Relaxed surfaces of CrO8Na6 (Pmn21)

Miller indices refer to the conventional cell with roughly a = 11.7 Å, b = 4.8 Å, c = 6.7 Å. A slab's termination, or an adsorbate's site, needn't be the most stable one. Unless it was free, the lattice is the bulk crystal's, which may come from another functional.

A (212) slab (10 Cr, 60 Na and 80 O atoms), relaxed in r2SCAN with the first 52 atoms held:
150
Lattice="11.8673 0 0 -3.8456 12.8551 0 0 0 27.4758" pbc="T T F"
Cr 1.436 7.335 11.484
Na 9.961 0.865 11.572
Na 8.034 7.291 11.575
Na 7.131 0.811 11.685
Na 5.136 7.217 11.729
O 5.116 4.911 12.02
O 3.261 11.365 12.08
O 0.086 6.929 12.332
O 4.617 0.467 12.404
Na 1.204 2.672 12.419
O 2.756 6.913 12.365
O 1.511 0.352 12.643
O 9.279 5.328 12.56
Na -0.933 9.036 12.552
O 7.303 11.739 12.593
O 8.316 2.391 12.912
O 6.409 8.74 12.961
Na 5.215 10.728 13.199
Na 6.924 4.237 13.332
Na 2.801 9.249 13.279
Na 4.428 2.732 13.464
Cr -3.69 12.804 13.484
Na 10.658 3.537 13.622
O 7.107 1.946 13.726
O 9.279 7.755 13.722
O 5.116 8.436 13.709
O 0.46 10.52 13.727
O 11.148 1.311 13.756
O 2.398 4.104 13.82
Na 8.438 9.876 13.807
Cr 9.293 6.135 13.988
Na 4.023 6.092 14.079
Na 2.105 12.52 14.077
Na 1.125 6.018 14.234
Na -0.726 12.467 14.189
O 1.105 3.711 14.525
O -0.749 10.165 14.584
O 7.943 5.729 14.837
Na 9.06 1.473 14.923
O -1.255 5.713 14.869
O -3.24 12.122 14.908
O 5.269 4.128 15.064
Na 6.924 7.836 15.057
O 3.292 10.539 15.098
O 5.522 12.008 15.147
O 4.305 1.191 15.416
O 2.398 7.54 15.466
Na 1.204 9.528 15.703
Na 2.913 3.037 15.837
Na -1.21 8.049 15.783
Na 0.417 1.533 15.968
Cr 4.167 11.605 15.988
O 7.426 1.036 7.574
O 9.541 2.711 7.565
Na 9.203 4.933 7.574
O 5.448 7.356 7.599
O 2.424 4.287 7.898
O 0.51 10.879 7.948
Na 3.339 6.329 8.22
Na 1.621 12.836 8.187
Cr 8.153 2.277 8.337
O 5.281 9.997 8.428
O 7.233 3.65 8.499
Na -1.541 11.595 8.49
Na 0.497 5.068 8.657
O -1.508 6.399 8.784
Cr 5.415 8.424 8.836
Na 5.176 12.255 8.895
O 0.482 0.134 8.983
O 3.313 4.329 9.09
Na 6.835 5.884 9.083
O 1.402 10.872 9.139
Na 11.035 1.94 9.236
Na 2.047 2.408 9.202
Na 0.279 8.96 9.153
Na 9.13 8.292 9.26
O 9.082 6.019 9.546
O 6.795 8.192 9.745
O 8.615 1.732 9.83
O 4.121 8.026 9.779
O 7.286 12.563 9.758
Na 5.248 3.717 9.98
O 1.427 6.624 9.997
O 3.211 0.109 10.087
O 5.502 1.472 10.087
Na 3.222 10.152 10.119
O -1.557 9.916 10.327
O 0.331 3.58 10.402
Na 6.841 10.369 10.781
Na -0.97 5.46 10.895
Na -2.666 11.892 10.851
Cr 4.148 1.121 10.965
Na 8.55 3.805 10.994
O -2.756 9.541 11.198
O 4.492 11.71 11.227
O 3.326 2.512 11.279
O -0.85 3.139 11.254
Na 2.855 4.762 11.278
O 6.403 5.28 11.277
O 1.439 8.965 11.301
Na 0.701 11.12 11.352
Na 6.588 2.334 16.072
O 7.127 0.115 16.179
O 3.085 0.737 16.233
O 5.161 6.551 16.176
O 1.116 7.215 16.233
Na 4.334 8.685 16.217
O 8.399 9.265 16.197
O 10.304 2.938 16.298
Na 0.021 4.764 16.544
Cr 5.306 4.945 16.501
Na 7.172 11.259 16.509
Na -1.895 11.227 16.563
Na 9.015 4.87 16.685
O 9.042 2.575 17.067
O 7.228 9.001 17.139
Na 5.022 0.174 17.348
O 4.02 4.455 17.411
O 6.68 4.702 17.356
Na 2.932 6.466 17.512
O 4.562 10.974 17.456
O 1.214 3.018 17.643
O -0.791 9.427 17.727
O 1.542 10.746 17.673
O -3.62 12.844 17.748
O -1.508 6.299 17.948
Na 9.11 8.209 18.138
Na 8.192 0.672 18.316
O 6.238 1.819 18.278
Na 10.896 1.873 18.303
Na 6.25 7.184 18.277
Na 0.434 7.463 18.42
O 4.167 8.043 18.43
O 6.942 12.494 18.405
Na 2.162 0.826 18.561
Cr 0.245 10.377 18.623
O 9.086 5.978 18.747
Na 7.997 3.701 18.848
Na 6.301 10.346 18.882
O 1.345 5.356 19.005
O -0.489 11.774 19.034
Cr 1.318 3.703 19.147
Na 3.139 9.801 19.219
Na 4.83 3.133 19.338
O 5.013 8.608 19.511
O 6.818 2.031 19.641
O 2.609 3.038 19.887
O -0.075 3.306 19.93
Na -1.029 5.344 19.938
O 0.806 9.476 19.863

A (310) slab (8 Cr, 48 Na and 64 O atoms), relaxed in r2SCAN:
120
Lattice="6.7555 0 0 0 18.6707 0 0 0 27.5722" pbc="T T F"
O 6.207 4.271 7.22
Na 3.653 6.376 8.129
O 3.648 8.64 8.088
O 3.688 0.867 8.266
Na 5.431 2.279 8.366
O 1.617 5.444 8.426
Cr 0.064 4.909 8.571
Na 5.833 8.337 8.619
O 3.267 14.56 8.587
Na 5.599 14.742 8.606
O 2.417 11.968 8.821
O 5.857 6.155 9.097
Na 4.353 10.475 9.192
Na 4.88 17.988 9.326
Na 1.942 0.283 9.514
O 3.581 1.769 9.453
O 3.585 8.167 9.534
Na 1.913 9.671 9.462
Cr 3.274 13.19 9.493
O 0.061 3.736 9.727
O 6.535 10.183 9.745
O 4.859 12.731 9.696
O 6.592 16.354 9.702
O 6.423 0.785 10.048
Na 2.394 3.584 10.11
Na 2.047 15.92 10.104
Na 0.42 12.552 10.258
Na 1.585 6.848 10.465
O 6.679 15.074 10.548
O 0.061 8.947 10.606
O 2.606 13.535 10.963
Na 4.93 7.198 11.142
O 3.375 17.594 11.064
O 3.437 5.245 11.265
O 3.334 10.48 11.527
Cr 0.066 1.126 11.608
O 1.621 1.618 11.636
Na 5.601 4.503 11.56
Na 3.819 1.586 11.706
Na 5.519 16.737 11.691
Na 5.714 10.706 11.755
Na 4.771 14.038 12.024
O 3.269 16.412 12.026
O 3.364 4.05 12.203
O 2.542 7.955 12.153
O 5.888 2.292 12.296
O 6.746 6.353 12.511
Na 1.415 14.797 12.55
O 6.7 12.604 12.579
O 6.696 18.447 12.553
Cr 3.323 9.28 12.668
Na 2.192 12.043 12.954
Na 2.223 5.846 13.112
Na 0.441 8.732 13.06
O 4.879 8.899 13.063
Na 2.23 18.232 13.069
Na 1.426 3.127 13.463
O 0.023 5.181 13.483
O 6.754 11.47 13.599
O 5.924 15.358 13.563
O 2.546 9.837 14.01
O 3.377 13.726 13.973
O 3.4 1.343 14.089
Na 4.804 3.398 14.109
Na 5.601 0.679 14.46
Na 5.607 6.964 14.504
O 1.502 16.296 14.509
Na 3.819 16.464 14.512
Na 5.569 13.153 14.618
Cr 6.701 15.915 14.905
O 3.318 6.748 15.019
Na 4.793 10.399 15.022
O 3.322 12.592 14.993
O 3.369 0.172 15.061
O 2.511 4.232 15.276
O 6.742 2.475 15.369
O 5.92 17.24 15.42
O 6.647 8.783 15.546
Na 1.394 11.158 15.548
Na 2.336 14.489 15.817
Na 0.442 4.939 15.866
O 4.999 4.906 15.936
Na 2.141 8.459 15.881
Na 2.223 2.022 16.012
Cr 3.444 5.399 15.965
O 6.711 14.715 16.045
O 0.06 1.28 16.308
Na 1.552 17.998 16.43
O 6.753 7.601 16.508
O 5.984 11.661 16.609
O 3.301 10.121 17.025
O 3.438 16.249 16.966
Na 4.963 18.347 17.107
Na 3.798 12.644 17.314
Na 5.771 2.941 17.462
O 3.045 5.74 17.525
Na 5.425 9.275 17.468
O 3.439 2.789 17.845
O 3.158 15.013 17.827
O 3.215 8.841 17.871
O 1.481 12.465 17.876
O 0.207 17.028 18.038
O 0.203 4.756 18.119
Na 5.319 6.242 18.058
Cr 6.652 12.005 18.079
Na 5.291 15.524 18.111
Na 1.502 7.208 18.246
Na 0.976 14.721 18.38
O 2.48 0.37 18.475
O 5.795 13.227 18.752
Cr 3.441 1.616 19.002
Na 2.221 10.453 18.966
O 6.644 10.636 18.985
Na 2.456 16.859 18.953
O 4.995 1.081 19.146
Na 2.054 4.245 19.207
O 0.31 5.658 19.306
Na 0.275 0.149 19.443
O 0.27 16.556 19.485
O 2.83 2.254 20.352

A (111) slab (6 Cr, 36 Na and 48 O atoms), relaxed in r2SCAN with the first 33 atoms held:
90
Lattice="8.3328 0 0 2.8561 12.2494 0 0 0 26.2849" pbc="T T F"
Na 4.494 4.436 11.189
Na 7.839 4.982 11.153
Na 9.937 10.493 11.389
Na 1.568 2.207 11.541
O 5.186 2.214 11.522
Na 7.159 8.331 11.545
O 0.2 0.013 11.919
O 5.835 6.163 12
O 3.279 0.521 12.318
O 8.912 6.663 12.267
Na 7.274 1.865 12.545
Na 4.484 7.967 12.612
Cr 4.219 1.784 12.782
Na 2.456 5.19 13.004
O 4.885 5.731 13.111
O 8.912 9.21 13.136
O 10.558 11.897 13.143
O 3.279 3.068 13.186
O 8.533 3.713 13.181
O 5.835 9.769 13.23
Na 7.839 11.22 13.281
Cr 9.238 7.652 13.536
Na 4.494 11.631 13.644
Na 7.08 5.438 13.843
O 5.169 1.352 14.049
O 2.475 7.496 13.991
O 7.702 3.254 14.373
O 4.885 9.431 14.373
Na 2.456 9.925 14.62
O 8.278 7.22 14.801
Na 1.638 3.159 14.932
Na 4.983 3.706 14.896
Na 7.08 9.216 15.132
Na 7.21 6.098 7.604
O 8.479 7.864 7.559
O 8.359 4.101 7.683
Na 1.77 6.253 7.814
O 6.405 2.15 8.028
Na 9.893 9.573 8.044
Na 4.38 3.262 8.305
O 3.328 7.888 8.438
O 3.074 1.512 8.516
Cr 7.235 3.389 8.695
Na 7.272 9.397 8.789
Na 1.723 3.191 8.966
O 8.416 7.37 9.016
O 6.135 4.627 9.091
O 3.532 10.517 9.095
O 3.091 5.036 9.383
O 8.775 10.952 9.485
Na 8.263 0.408 9.581
Cr 3.84 8.981 9.587
O 2.242 1.072 9.66
Na 4.994 6.449 9.714
Na 4.679 0.579 9.777
O 5.458 8.723 9.916
O 8.012 2.849 10.065
Na 1.823 6.85 10.379
O 2.28 4.645 10.626
O 7.764 10.671 10.6
Na 5.344 11.257 10.835
O 3.004 8.66 10.988
Na 7.129 0.887 15.191
O 2.426 0.941 15.309
Na 4.258 6.98 15.289
O 2.909 5.034 15.595
O 8.588 10.911 15.559
O 6.035 5.505 16.104
O 3.254 11.655 16.079
Na 4.471 0.417 16.486
Na 9.834 6.792 16.503
Cr 1.494 0.548 16.613
O 1.85 4.641 16.573
Na 4.865 9.961 16.682
Na 7.898 3.819 16.774
O 2.896 8.648 16.834
O 7.813 10.485 16.797
O 6.179 2.173 16.86
O 4.861 2.589 16.896
O 0.722 1.867 17.139
O 5.909 7.965 17.241
Na 10.012 10.621 17.318
Cr 6.215 6.343 17.504
Na 3.674 4.206 17.71
O 5.282 12.096 17.749
O 7.745 6.193 18.042
O 10.276 8.49 18.02
Na 8.041 8.621 18.065
O 5.103 5.82 18.599
Na 3.859 7.73 18.665

A (010) slab (6 Cr, 36 Na and 48 O atoms), relaxed in r2SCAN with the first 42 atoms held:
90
Lattice="6.7555 0 0 0 11.5934 0 0 0 29.9294" pbc="T T F"
O 3.427 1.905 12.32
O 6.731 3.842 12.288
O 6.731 7.751 12.288
O 3.427 9.688 12.32
O 0.005 0 12.763
Na 2.217 3.801 12.935
Na 2.217 7.792 12.935
Na 5.708 5.797 13.022
Na 2.33 0 13.109
Na 5.595 1.996 13.195
Na 5.595 9.598 13.195
O 3.382 5.797 13.368
O 3.354 1.955 13.842
O 0.05 3.892 13.81
O 0.05 7.702 13.81
O 3.354 9.639 13.842
Cr 3.378 5.797 15.013
Na 1.428 2.501 15.324
Na 1.428 9.092 15.324
O 1.554 0 15.467
Na 3.839 0 15.507
O 5.975 1.346 15.472
O 2.598 4.451 15.537
Na 0.461 5.797 15.502
O 4.932 5.797 15.542
O 2.598 7.142 15.537
O 5.975 10.248 15.472
Na 4.806 3.295 15.685
Na 4.806 8.298 15.685
Cr 0 0 15.996
O 3.427 1.905 17.199
O 6.731 3.842 17.167
O 6.731 7.751 17.167
O 3.427 9.688 17.199
O 0.005 0 17.641
Na 2.217 3.801 17.814
Na 2.217 7.792 17.814
Na 5.708 5.797 17.9
Na 2.33 0 17.987
Na 5.595 1.996 18.074
Na 5.595 9.598 18.074
O 3.382 5.797 18.246
O 3.353 1.916 7.686
O 0.045 3.838 7.666
O 0.045 7.755 7.666
O 3.353 9.678 7.686
Na 2.237 3.808 7.972
Na 5.789 5.797 7.999
Na 2.237 7.785 7.972
Na 2.437 0 8.191
Na 5.458 2.199 8.223
Na 5.458 9.394 8.223
O 3.437 5.797 8.44
O 0.016 3.914 9.137
O 0.016 7.68 9.137
O 3.344 1.952 9.17
O 3.344 9.642 9.17
Cr 3.402 5.797 10.099
O 1.531 0 10.532
O 5.976 1.333 10.53
Na 1.426 2.528 10.497
Na 1.426 9.065 10.497
O 5.976 10.261 10.53
O 2.616 4.462 10.633
Na 0.465 5.797 10.63
O 2.616 7.132 10.633
Na 3.818 0 10.669
O 4.932 5.797 10.679
Na 4.817 3.298 10.809
Na 4.817 8.295 10.809
Cr 6.747 0 11.102
O 3.386 1.934 18.737
O 0.016 3.874 18.706
O 0.016 7.719 18.706
O 3.386 9.659 18.737
Cr 3.363 5.797 19.919
Na 1.406 2.396 19.996
Na 1.406 9.197 19.996
Na 3.969 0 20.112
Na 0.496 5.797 20.12
Na 4.792 3.331 20.267
Na 4.792 8.262 20.267
O 2.565 4.421 20.425
O 4.953 5.797 20.449
O 2.565 7.173 20.425
O 1.601 0 20.497
O 5.981 1.369 20.531
O 5.981 10.224 20.531
Cr 0.031 0 21.096
O 0.052 0 22.681

A (410) slab (10 Cr, 60 Na and 80 O atoms), relaxed in r2SCAN:
150
Lattice="6.7555 0 0 0 22.6978 0 0 0 27.3232" pbc="T T F"
O 2.371 18.66 7.456
O 3.348 21.179 7.463
Na 5.594 21.529 7.48
O 5.473 7.611 7.582
O 3.601 3.696 7.836
O 0.461 14.887 7.943
Na 2.031 16.449 8.03
Na 5.237 5.209 8.174
O 1.336 8.182 8.212
Na 3.488 9.061 8.234
Cr 3.346 19.721 8.227
Na 1.645 13.014 8.421
O 4.924 19.241 8.404
Na 4.859 2.041 8.617
O 6.645 0.333 8.714
Cr 6.596 7.814 8.754
O 3.331 11.348 8.769
Na 1.874 2.853 9.001
O 0.16 15.863 9.04
Na 0.477 19.431 8.979
O 3.455 4.394 9.149
Na 5.445 14.151 9.081
Na 2.112 22.455 9.057
O 6.724 21.66 9.404
O 6.344 3.369 9.634
O 6.706 6.406 9.614
Na 5.437 11.175 9.6
O 2.683 19.972 9.727
O 6.086 8.999 9.785
O 2.994 14.261 9.805
Na 2.243 6.094 10.031
O 3.324 10.442 9.99
O 3.344 16.908 9.955
Na 5.589 17.361 9.973
O 3.377 1.298 10.257
O 0.093 12.799 10.373
Na 5.556 0.472 10.746
Na 2.274 12.202 10.828
Cr 3.415 15.494 10.807
Na 4.725 20.464 10.849
Na 1.375 9.44 10.885
O 3.309 22.692 11.048
Cr 0.027 3.481 11.216
Na 0.454 15.237 11.24
O 6.728 18.939 11.189
O 1.59 3.945 11.274
O 0.097 11.608 11.33
O 4.973 15.258 11.274
Na 3.793 4.025 11.357
O 3.346 7.557 11.385
Na 1.518 21.079 11.445
Na 2.206 18.272 11.487
Na 5.576 6.844 11.63
Na 4.69 9.432 11.667
O 6.661 2.017 11.971
O 0.017 17.634 11.978
O 5.882 4.565 12.068
O 3.306 6.272 12.194
O 2.483 15.644 12.16
Na 2.284 1.711 12.342
O 5.974 21.593 12.384
Na 5.707 13.222 12.47
O 2.537 10.251 12.71
O 3.446 12.784 12.664
O 3.37 19.816 12.777
O 6.677 8.542 12.869
Na 5.571 19.144 13.248
Na 1.4 5.194 13.318
Na 2.163 7.969 13.324
Na 4.78 16.368 13.428
Cr 3.377 11.386 13.535
O 3.34 18.475 13.512
O 1.531 22.433 13.502
Na 3.799 22.325 13.638
O 3.357 3.367 13.664
O 6.735 7.243 13.659
Na 0.421 10.982 13.685
O 4.909 10.875 13.821
O 6.718 14.833 13.811
Cr 6.755 21.921 13.789
Na 1.402 16.94 13.895
Na 5.54 2.641 13.999
Na 4.778 5.416 14.005
Na 2.193 14.164 14.075
O 3.299 2.067 14.454
O 6.748 13.492 14.546
O 5.915 0.359 14.613
O 0.068 20.523 14.659
O 2.596 11.715 14.939
Na 2.329 20.085 14.853
Na 5.662 8.899 14.981
O 6.683 4.338 15.129
O 5.861 17.663 15.163
O 2.504 6.045 15.255
O 3.394 15.673 15.345
O 3.284 8.592 15.352
Na 1.313 1.178 15.656
Na 2.198 3.766 15.694
Na 5.583 15.036 15.836
O 6.724 3.053 15.938
Na 4.896 12.229 15.878
Na 0.415 6.585 15.966
O 4.968 6.664 16.049
O 1.595 18.05 16.049
O 3.474 21.7 15.993
Cr 3.405 7.129 16.107
O 3.35 14.368 16.134
Na 3.832 18.07 16.083
O 6.687 10.615 16.276
Na 4.753 1.17 16.438
Na 1.348 12.844 16.475
Cr 0.037 17.814 16.516
Na 5.652 21.105 16.496
Na 2.178 10.138 16.577
O 3.471 20.508 16.95
O -0.001 9.312 17.066
O 6.702 0.168 17.333
Na 5.621 4.515 17.292
Na 2.212 15.947 17.35
O 6.722 16.4 17.368
O 2.709 1.611 17.538
O 6.372 19.047 17.518
O 6.061 13.335 17.597
O 3.328 4.204 17.709
O 2.967 7.241 17.689
Na 2.06 22.132 17.723
O 3.347 11.647 17.919
O 0.077 6.216 18.175
Na 2.067 19.156 18.242
Na 5.252 7.756 18.322
Na 5.49 10.853 18.266
Na 3.855 13.877 18.345
O 3.538 17.445 18.283
Cr 3.218 2.796 18.569
O 3.268 10.277 18.609
O 6.709 21.96 18.555
Na 1.481 8.569 18.706
O 1.546 14.067 18.919
Na 5.023 20.294 18.902
Na 0.11 1.549 19.089
O 4.713 2.428 19.111
Na 1.859 5.4 19.15
Cr 6.724 13.587 19.096
Na 5.409 16.858 19.293
O 3.838 18.42 19.38
O 0.223 6.914 19.487
O 2.095 2.998 19.741
Na 2.216 11.778 19.844
O 6.726 12.128 19.86
O 5.749 14.647 19.867

A (111) slab (6 Cr, 36 Na and 48 O atoms), relaxed in r2SCAN with the first 34 atoms held:
90
Lattice="8.3328 0 0 2.8561 12.2494 0 0 0 26.0135" pbc="T T F"
O 2.802 8.497 11.022
Na 7.839 4.982 11.117
Na 4.494 4.436 11.153
Na 9.937 10.493 11.353
Na 1.568 2.207 11.505
O 5.186 2.214 11.486
Na 7.159 8.331 11.509
O 0.2 0.013 11.883
O 5.835 6.163 11.964
O 8.912 6.663 12.231
O 3.279 0.521 12.282
Na 7.274 1.865 12.509
Na 4.484 7.967 12.576
Cr 4.219 1.784 12.746
Na 2.456 5.19 12.968
O 8.533 3.713 13.145
O 4.885 5.731 13.075
O 8.912 9.21 13.1
O 10.558 11.897 13.107
O 3.279 3.068 13.15
O 5.835 9.769 13.194
Na 7.839 11.22 13.245
Cr 9.238 7.652 13.5
Na 4.494 11.631 13.608
Na 7.08 5.438 13.807
O 5.169 1.352 14.013
O 2.475 7.496 13.956
O 7.702 3.254 14.337
O 4.885 9.431 14.337
Na 2.456 9.925 14.584
O 8.278 7.22 14.765
Na 1.638 3.159 14.896
Na 4.983 3.706 14.86
Na 7.08 9.216 15.096
O 7.973 3.651 7.641
Na 4.519 11.77 7.782
Na 8.99 5.719 7.862
O 7.796 7.62 7.945
O 2.869 1.245 8.298
O 6.032 1.87 8.333
Na 4.06 3.241 8.337
Na 9.563 9.016 8.41
O 3.297 7.721 8.519
Cr 6.924 3.162 8.815
Na 1.426 2.857 8.859
Na 7.074 9.499 8.921
Na 5.914 6.697 9.046
O 3.283 10.364 9.049
O 2.516 4.775 9.087
O 5.91 4.423 9.225
O 8.166 7.322 9.408
O 2.045 0.794 9.518
O 8.683 10.941 9.495
Na 7.72 0.293 9.722
Cr 3.695 8.846 9.653
Na 4.501 0.581 9.782
O 5.319 8.797 10.044
O 7.836 2.709 10.134
Na 1.892 6.579 10.267
O 2.216 4.328 10.524
O 7.707 10.728 10.661
Na 5.233 11.129 11.031
O 2.365 0.937 15.249
Na 7.077 0.948 15.176
Na 4.339 7.042 15.262
O 8.688 11.083 15.496
O 3.079 4.851 15.633
O 6.096 5.519 16.106
O 3.286 11.523 16.051
Na 4.424 0.479 16.374
Na 1.627 6.386 16.41
Cr 1.427 0.489 16.529
O 2.513 8.525 16.572
O 5.675 2.475 16.694
Na 7.673 3.735 16.715
O 7.929 10.593 16.693
O 2.259 4.265 16.771
O 0.529 1.783 17.01
O 6.192 8.075 16.994
Na 4.526 9.662 17.1
Cr 6.499 6.503 17.394
Na 4.44 4.44 17.484
Na 9.917 11.144 17.491
Na 8.628 8.607 17.6
O 2.382 0.01 17.753
O 4.773 2.224 17.793
O 8.091 6.313 17.75
O 2.477 9.11 17.904
Na 2.567 2.462 18.189
O 5.585 6.046 18.639

A (110) slab (6 Cr, 36 Na and 48 O atoms), relaxed in r2SCAN with the first 41 atoms held:
90
Lattice="6.7555 0 0 0 12.578 0 0 0 29.3692" pbc="T T F"
Na 5.595 10.583 11.664
Na 4.806 4.74 11.907
Na 1.428 5.612 11.882
Na 2.217 12.348 12.125
O 3.354 10.294 12.244
O 5.975 6.62 12.466
Na 5.708 1.576 12.978
Na 3.839 7.847 13.021
O 1.554 7.862 12.984
O 0.05 12.092 12.966
O 6.731 3.662 13.061
O 3.382 1.441 13.297
Cr 0 7.657 13.471
O 5.975 9.101 13.51
Na 2.217 3.449 13.673
O 3.427 5.434 13.841
Na 1.428 10.223 13.822
O 0.05 3.026 14.444
Na 4.806 10.815 14.463
Na 5.595 5.012 14.613
Cr 3.378 0.803 14.814
O 2.598 11.938 14.775
O 0.005 7.019 14.988
O 3.354 4.799 15.225
Na 0.461 0.614 15.264
O 4.932 0.598 15.302
Na 2.33 6.885 15.307
O 3.427 8.946 15.319
O 2.598 1.84 15.819
O 6.731 10.744 16.041
Na 5.595 8.691 16.161
Na 4.806 2.848 16.403
Na 1.428 3.72 16.379
Na 2.217 10.456 16.621
O 3.354 8.402 16.741
O 5.975 4.728 16.963
O 1.554 5.97 17.48
Na 3.839 5.955 17.517
O 0.05 10.2 17.463
Na 5.708 12.261 17.475
O 6.731 1.77 17.557
O 5.802 8.94 7.59
Na 5.037 6.874 7.687
O 1.479 10.154 8.22
O 3.368 3.674 8.616
Na 5.676 3.733 8.571
O 6.634 5.683 8.683
Na 3.719 9.727 8.717
Cr 6.678 9.834 8.658
O 5.888 11.278 8.879
Na 2.108 5.641 9.116
O 3.535 7.463 9.339
Na 1.295 12.091 9.61
O 2.504 1.365 9.895
Cr 3.362 2.796 10.021
O 0.034 4.991 10.038
Na 4.713 0.139 10.216
O 6.71 9.086 10.151
Na 5.631 7.045 10.28
O 4.97 2.439 10.387
O 3.359 6.793 10.702
Na 2.189 8.781 10.84
O 3.348 10.864 10.814
Na 0.521 2.704 11.009
O 2.69 3.713 11.229
O 6.736 0.086 11.542
O 5.966 7.173 17.94
Cr 6.755 5.75 17.985
O 3.369 12.084 17.97
Na 2.219 1.476 18.05
O 3.335 3.556 18.184
Na 1.535 8.3 18.276
O 0.1 1.221 18.947
Na 4.82 8.917 18.917
Na 5.419 3.013 19.141
O 2.681 9.965 19.446
O 3.179 2.928 19.545
O 6.739 5.115 19.519
Cr 3.371 11.462 19.51
O 3.516 7.055 19.68
Na 2.402 5.022 19.777
Na 0.393 10.832 19.983
O 4.914 11.292 19.982
O 0.12 8.532 20.074
O 2.467 12.374 20.524
Na 1.561 1.803 20.607
Na 5.637 6.831 20.857
O 3.44 6.52 21.059
Na 2.259 8.381 21.167
O 0.09 8.881 21.461

A (211) slab (8 Cr, 48 Na and 64 O atoms), relaxed in r2SCAN with the first 49 atoms held:
120
Lattice="8.3328 0 0 -2.6207 14.0347 0 0 0 28.5801" pbc="T T F"
O 4.885 2.042 11.632
Na 4.484 4.33 11.748
O 3.056 8.655 12.226
O 5.081 13.353 12.189
Na 7.08 1.565 12.26
O -0.291 10.882 12.43
Na 4.424 10.871 12.447
Cr 0.905 3.78 12.554
O 0.579 5.388 12.585
O 6.135 9.038 12.745
Na -0.982 13.112 12.702
O 5.835 5.902 12.824
Na 2.362 13.649 12.813
O 2.475 3.508 12.952
Na -0.494 7.287 13.261
O 2.225 7.977 13.308
Na 1.797 10.273 13.323
Cr -1.258 10.131 13.53
O -0.054 3.026 13.659
Na 4.494 7.586 13.72
O 4.885 5.272 13.836
O 2.979 0.525 13.944
Na 4.303 2.736 14.084
Na 2.456 5.681 14.205
O 6.056 0.936 14.335
O 6.135 11.261 14.262
O 3.056 11.885 14.429
Na 7.08 4.862 14.51
O -0.308 9.377 14.636
Na 5.312 13.355 14.653
O -0.592 13.848 14.899
Na 1.628 2.101 15.015
O 0.2 6.426 15.493
O 2.225 11.124 15.456
Na 1.604 13.37 15.527
Na 1.568 8.641 15.714
O 5.186 8.653 15.697
Cr 6.382 1.551 15.821
O 6.056 3.159 15.852
O 3.279 6.809 16.012
Na 4.494 10.883 15.969
O 2.979 3.673 16.091
Na -0.494 11.42 16.08
O 7.952 1.279 16.219
Na 4.983 5.058 16.528
O -0.631 5.748 16.575
Na -1.059 8.043 16.59
Cr 4.219 7.902 16.797
O 5.422 0.797 16.926
O -0.067 5.044 7.669
O 3.364 5.285 7.797
Na 1.34 6.816 7.789
O 3.038 2.207 8.306
Na 5.209 3.659 8.416
Na 6.94 6.589 8.543
Na 1.537 3.786 8.645
O 7.513 4.201 8.605
O 2.075 1.488 9.12
Cr 3.625 5.984 9.247
O 3.252 7.58 9.158
O 2.632 13.131 9.179
O 5.949 11.059 9.355
O 0.779 11.21 9.367
Na -1.109 13.091 9.388
Na 7.931 1.933 9.527
O 0.242 7.875 9.501
Na 4.389 1.121 9.625
O 5.195 5.774 9.723
Na 2.812 9.594 10.028
O 5.132 10.255 10.246
Cr 1.635 12.317 10.193
Na 4.538 12.5 10.198
Na -0.816 9.75 10.257
O 2.659 5.252 10.353
O 5.802 2.677 10.585
O -0.703 7.408 10.588
Na 7.162 5.015 10.833
O 0.645 13.418 10.935
Na 5.307 7.907 10.962
O 0.157 0.089 11.125
O 0.573 3.166 11.082
Na 1.553 7.129 11.229
O 2.569 11.583 11.34
Na 2.429 1.536 11.462
Na 1.648 5.376 16.999
O 2.062 3.026 17.13
O 5.856 12.35 17.184
Na 1.445 0.424 17.28
Na -0.378 3.415 17.45
O 3.281 9.051 17.57
O 0.174 9.719 17.643
Na 4.266 2.602 17.687
Na 2.411 11.233 17.765
O 0.542 12.829 17.779
O 5.167 7.16 17.96
O 4.969 11.544 18.131
Na 4.466 13.769 18.445
O -0.814 9.034 18.596
O 5.765 4.218 18.677
Na 7.122 6.241 18.733
Na -1.121 11.292 18.701
Na 5.283 9.412 18.882
O 2.32 6.502 19.023
O 0.103 1.552 19.24
Na 1.268 8.538 19.188
O 0.43 4.638 19.319
Cr 0.875 13.3 19.341
Na 2.048 2.902 19.466
O 3.164 0.894 19.553
O 4.969 3.414 19.706
Na 4.254 5.51 19.736
O 2.458 13.003 19.662
Na 7.196 3.288 20.192
Cr 1.364 5.739 20.155
O 7.506 1.08 20.359
Na 5.29 1.258 20.385
O -0.137 12.476 20.357
Na 1.1 0.199 20.779
O 0.387 6.857 20.822
O 2.347 4.924 21.169
